Relaxed structures from a DFT study of SiHMe3 adsorbed on bare W(110)

They can include metastable forms and reference structures, such as a clean host or a free molecule. Learned potentials proposed many of the starting structures, and made any amorphous part.

A slab (C3H10SiW64), relaxed in vdW-DF2 with the first 32 atoms held:
78
Lattice="11.2424 0 0 -3.7475 10.5994 0 0 0 28.7448" pbc="T T F"
W 0.937 1.325 5.133
W 3.747 1.325 5.133
W 6.558 1.325 5.133
W 9.369 1.325 5.133
W 0 3.975 5.133
W 2.811 3.975 5.133
W 5.622 3.975 5.133
W 8.431 3.975 5.133
W -0.937 6.625 5.133
W 1.873 6.625 5.133
W 4.684 6.625 5.133
W 7.495 6.625 5.133
W -1.874 9.274 5.133
W 0.937 9.274 5.133
W 3.747 9.274 5.133
W 6.558 9.274 5.133
W 0 0 7.428
W 2.811 0 7.428
W 5.622 0 7.428
W 8.431 0 7.428
W -0.937 2.65 7.428
W 1.873 2.65 7.428
W 4.684 2.65 7.428
W 7.495 2.65 7.428
W -1.874 5.299 7.428
W 0.937 5.299 7.428
W 3.747 5.299 7.428
W 6.558 5.299 7.428
W -2.811 7.95 7.428
W 0 7.95 7.428
W 2.811 7.95 7.428
W 5.622 7.95 7.428
W 0.933 1.324 9.728
W 3.753 1.324 9.73
W 6.551 1.327 9.73
W 9.369 1.323 9.73
W -0.004 3.978 9.724
W 2.813 3.972 9.732
W 5.613 3.976 9.745
W 8.431 3.974 9.725
W -0.938 6.625 9.728
W 1.884 6.62 9.737
W 4.682 6.633 9.721
W 7.496 6.619 9.729
W -1.876 9.275 9.731
W 0.937 9.275 9.729
W 3.743 9.278 9.723
W 6.559 9.276 9.729
W 2.809 0 11.946
W 1.861 2.641 11.925
W 7.513 2.649 11.935
W -0.934 2.658 11.946
W 6.58 5.3 11.949
W 5.614 7.947 11.927
W -0.032 7.967 11.945
W 1.869 10.592 11.939
W 4.674 10.592 11.944
W 11.235 0.001 11.952
W 4.689 2.668 12.004
W 3.776 5.249 12.033
W -1.866 5.306 11.95
W 0.908 5.296 11.958
W 2.806 7.948 11.965
W 8.427 7.954 11.951
H 2.453 6.239 13.039
Si 4.416 4.347 14.619
H 5.779 2.161 14.928
H 6.789 5.27 14.914
H 4.045 1.84 15.09
C 4.83 2.575 15.274
H 1.977 4.186 15.296
H 5.572 6.496 15.29
C 5.807 5.433 15.373
H 2.559 5.844 15.49
C 2.832 4.793 15.605
H 4.912 2.708 16.361
H 5.905 5.184 16.437
H 3.022 4.602 16.668
